Relaxed structures: Cmcm SrSn(111) on Fm-3m SrS(100)

4 cells of SrSn(111) on 9 of SrS(100), with [1-10] along [011]; the film is strained by −0.2% and −3.6% in the plane and +1.2% along its normal. The learned potential PET-MAD placed the film on the substrate, for up to three pairs of terminations. DFT then relaxed up to 6 Å on each side of the interface, with the rest of the substrate held and the rest of the film rigid, and the same atoms of each slab alone.

The interface (54 S, 32 Sn and 86 Sr atoms), relaxed in r2SCAN+rVV10:
172
Lattice="-12.7808 0 0 -4.2603 -12.7808 0 0 0 43.2" pbc="T T F"
S -17.038 -12.777 7.137
S -12.777 -12.777 7.137
S -8.517 -12.777 7.137
S -12.777 -8.517 7.137
S -8.517 -8.517 7.137
S -4.257 -8.517 7.137
S -12.777 -4.257 7.137
S -8.517 -4.257 7.137
S -4.257 -4.257 7.137
Sr -14.907 -10.648 7.183
Sr -10.647 -10.648 7.183
Sr -6.387 -10.648 7.183
Sr -14.907 -6.388 7.183
Sr -10.647 -6.388 7.183
Sr -6.387 -6.388 7.183
Sr -10.647 -2.128 7.183
Sr -6.387 -2.128 7.183
Sr -2.126 -2.128 7.183
Sr -17.036 -12.777 10.125
Sr -12.776 -12.777 10.125
Sr -8.516 -12.777 10.125
S -14.908 -10.646 10.14
S -10.648 -10.646 10.14
S -6.387 -10.646 10.14
Sr -12.776 -8.517 10.125
Sr -8.516 -8.517 10.125
Sr -4.255 -8.517 10.125
S -14.908 -6.386 10.14
S -10.648 -6.386 10.14
S -6.387 -6.386 10.14
Sr -12.776 -4.256 10.125
Sr -8.516 -4.256 10.125
Sr -4.255 -4.256 10.125
S -10.648 -2.126 10.14
S -6.387 -2.126 10.14
S -2.127 -2.126 10.14
Sr -14.911 -10.651 13.147
Sr -10.651 -10.651 13.147
Sr -6.39 -10.651 13.147
S -12.781 -8.521 13.147
S -8.521 -8.521 13.147
S -4.26 -8.521 13.147
Sr -10.651 -6.39 13.147
Sr -6.39 -6.39 13.147
Sr -2.13 -6.39 13.147
S -12.781 -4.26 13.147
S -8.521 -4.26 13.147
S -4.26 -4.26 13.147
Sr -10.651 -2.13 13.147
Sr -6.39 -2.13 13.147
Sr -2.13 -2.13 13.147
S -8.521 0 13.147
S -4.26 0 13.147
S 0 0 13.147
S -14.911 -10.651 16.16
S -10.651 -10.651 16.16
S -6.39 -10.651 16.16
Sr -12.781 -8.521 16.16
Sr -8.521 -8.521 16.16
Sr -4.26 -8.521 16.16
S -10.651 -6.39 16.16
S -6.39 -6.39 16.16
S -2.13 -6.39 16.16
Sr -12.781 -4.26 16.16
Sr -8.521 -4.26 16.16
Sr -4.26 -4.26 16.16
S -10.651 -2.13 16.16
S -6.39 -2.13 16.16
S -2.13 -2.13 16.16
Sr -8.521 0 16.16
Sr -4.26 0 16.16
Sr 0 0 16.16
S -8.521 -12.776 19.12
S -4.252 -12.75 19.095
Sr -10.67 -10.681 19.094
Sr -14.887 -10.624 19.122
Sr -6.391 -10.64 19.135
S -12.738 -8.503 19.148
S -8.535 -8.522 19.102
Sr -2.121 -2.139 19.136
S -4.283 -8.532 19.201
Sr -14.921 -6.43 19.205
Sr -10.644 -6.354 19.193
Sr -6.382 -6.386 19.236
S -12.791 -4.282 19.176
S -8.513 -4.238 19.22
Sr -10.67 -2.136 19.209
Sr -6.377 -2.141 19.198
S -8.521 -0.04 19.178
S -4.251 -4.281 19.255
Sr -4.257 -12.615 21.972
S -10.636 -10.683 22.036
S -14.793 -10.645 22.009
Sr -8.574 -8.593 21.951
S -2.063 -2.02 22.032
Sr -4.19 -0.005 22.039
Sr -12.678 -8.568 22.106
S -6.478 -10.655 22.202
S -14.895 -6.586 22.243
Sr -12.855 -4.25 22.175
Sr -8.573 -0.011 22.166
Sr -4.307 -8.619 22.285
S -6.471 -6.494 22.302
S -10.612 -6.371 22.287
Sr -4.139 -4.251 22.286
Sr -8.514 -4.217 22.272
S -10.802 -2.058 22.327
S -6.307 -2.036 22.263
Sn -10.063 -10.565 24.872
Sr -8.091 -7.303 25.217
Sr -6.16 -1.309 25.229
Sn -16.259 -10.592 25.268
Sr -14.682 -7.366 25.25
Sn -1.528 -4.146 25.317
Sr -12.418 -1.32 25.254
Sn -7.792 -4.173 25.504
Sr -6.731 -11.257 25.571
Sr -11.061 -4.994 25.983
Sr -13.207 -11.321 26.231
Sn -11.516 -8.429 26.234
Sn -2.983 -1.849 26.241
Sn -5.059 -8.386 26.265
Sr -4.687 -4.935 26.312
Sn -9.319 -1.895 26.274
Sn -9.764 -7.336 28.38
Sn -1.267 -0.869 28.38
Sn -3.393 -7.362 28.469
Sn -7.632 -0.912 28.465
Sr -10.211 -10.71 28.625
Sr -3.838 -10.712 28.643
Sr -1.688 -4.289 28.649
Sr -8.09 -4.293 28.725
Sr -13.034 -8.211 29.372
Sr -6.667 -8.193 29.387
Sr -10.929 -1.79 29.379
Sr -4.524 -1.794 29.392
Sn -13.518 -11.579 29.628
Sn -7.123 -11.558 29.554
Sn -11.372 -5.192 29.557
Sn -4.985 -5.2 29.637
Sn -11.784 -10.576 31.723
Sn -5.394 -10.576 31.723
Sn -9.654 -4.186 31.723
Sn -3.263 -4.186 31.723
Sr -10.07 -7.559 31.917
Sr -3.68 -7.559 31.917
Sr -7.94 -1.169 31.917
Sr -1.55 -1.169 31.917
Sr -15.072 -11.436 32.678
Sr -8.681 -11.436 32.678
Sr -12.942 -5.046 32.678
Sr -6.551 -5.046 32.678
Sn -13.343 -8.427 32.887
Sn -6.953 -8.427 32.887
Sn -11.213 -2.036 32.887
Sn -4.823 -2.036 32.887
Sn -11.659 -7.402 35.078
Sn -5.269 -7.402 35.078
Sn -9.529 -1.011 35.078
Sn -3.139 -1.011 35.078
Sr -12.051 -10.817 35.215
Sr -5.66 -10.817 35.215
Sr -9.921 -4.426 35.215
Sr -3.53 -4.426 35.215
Sr -14.883 -8.236 35.985
Sr -8.493 -8.236 35.985
Sr -12.753 -1.846 35.985
Sr -6.363 -1.846 35.985
Sn -15.307 -11.599 36.116
Sn -8.916 -11.599 36.116
Sn -13.177 -5.208 36.116
Sn -6.786 -5.208 36.116

The strained slab of Cmcm SrSn(111) alone (32 Sn and 32 Sr atoms), relaxed in r2SCAN+rVV10:
64
Lattice="-12.7808 0 0 -4.2603 -12.7808 0 0 0 24" pbc="T T F"
Sn -9.958 -10.556 6.561
Sn -3.567 -10.557 6.562
Sr -14.633 -7.521 6.629
Sr -8.242 -7.521 6.631
Sn -7.827 -4.166 6.562
Sn -1.437 -4.166 6.562
Sr -12.503 -1.131 6.631
Sr -6.113 -1.13 6.629
Sr -13.199 -11.322 7.425
Sr -6.809 -11.323 7.423
Sr -11.069 -4.932 7.424
Sr -4.679 -4.932 7.427
Sn -11.478 -8.354 7.625
Sn -5.087 -8.354 7.625
Sn -9.347 -1.963 7.624
Sn -2.958 -1.963 7.625
Sn -9.778 -7.317 9.778
Sn -3.387 -7.317 9.778
Sn -7.647 -0.927 9.778
Sn -1.257 -0.926 9.778
Sr -10.194 -10.704 9.966
Sr -3.803 -10.704 9.967
Sr -8.063 -4.314 9.967
Sr -1.673 -4.314 9.967
Sr -13.04 -8.186 10.732
Sr -6.65 -8.185 10.732
Sr -10.91 -1.795 10.732
Sr -4.519 -1.795 10.732
Sn -13.486 -11.567 10.94
Sn -7.096 -11.567 10.94
Sn -11.356 -5.176 10.94
Sn -4.965 -5.177 10.941
Sn -11.753 -10.576 13.061
Sn -5.363 -10.576 13.061
Sn -9.623 -4.186 13.061
Sn -3.233 -4.186 13.061
Sr -10.04 -7.559 13.255
Sr -3.649 -7.559 13.255
Sr -7.91 -1.169 13.255
Sr -1.519 -1.169 13.255
Sr -15.041 -11.436 14.016
Sr -8.651 -11.436 14.016
Sr -12.911 -5.046 14.016
Sr -6.521 -5.046 14.016
Sn -13.312 -8.427 14.226
Sn -6.922 -8.427 14.226
Sn -11.182 -2.036 14.226
Sn -4.792 -2.036 14.226
Sn -11.629 -7.402 16.416
Sn -5.238 -7.402 16.416
Sn -9.499 -1.011 16.416
Sn -3.108 -1.011 16.416
Sr -12.02 -10.817 16.554
Sr -5.63 -10.817 16.554
Sr -9.89 -4.426 16.554
Sr -3.5 -4.426 16.554
Sr -14.853 -8.236 17.323
Sr -8.462 -8.236 17.323
Sr -12.723 -1.846 17.323
Sr -6.332 -1.846 17.323
Sn -15.276 -11.599 17.454
Sn -8.886 -11.599 17.454
Sn -13.146 -5.208 17.454
Sn -6.756 -5.208 17.454
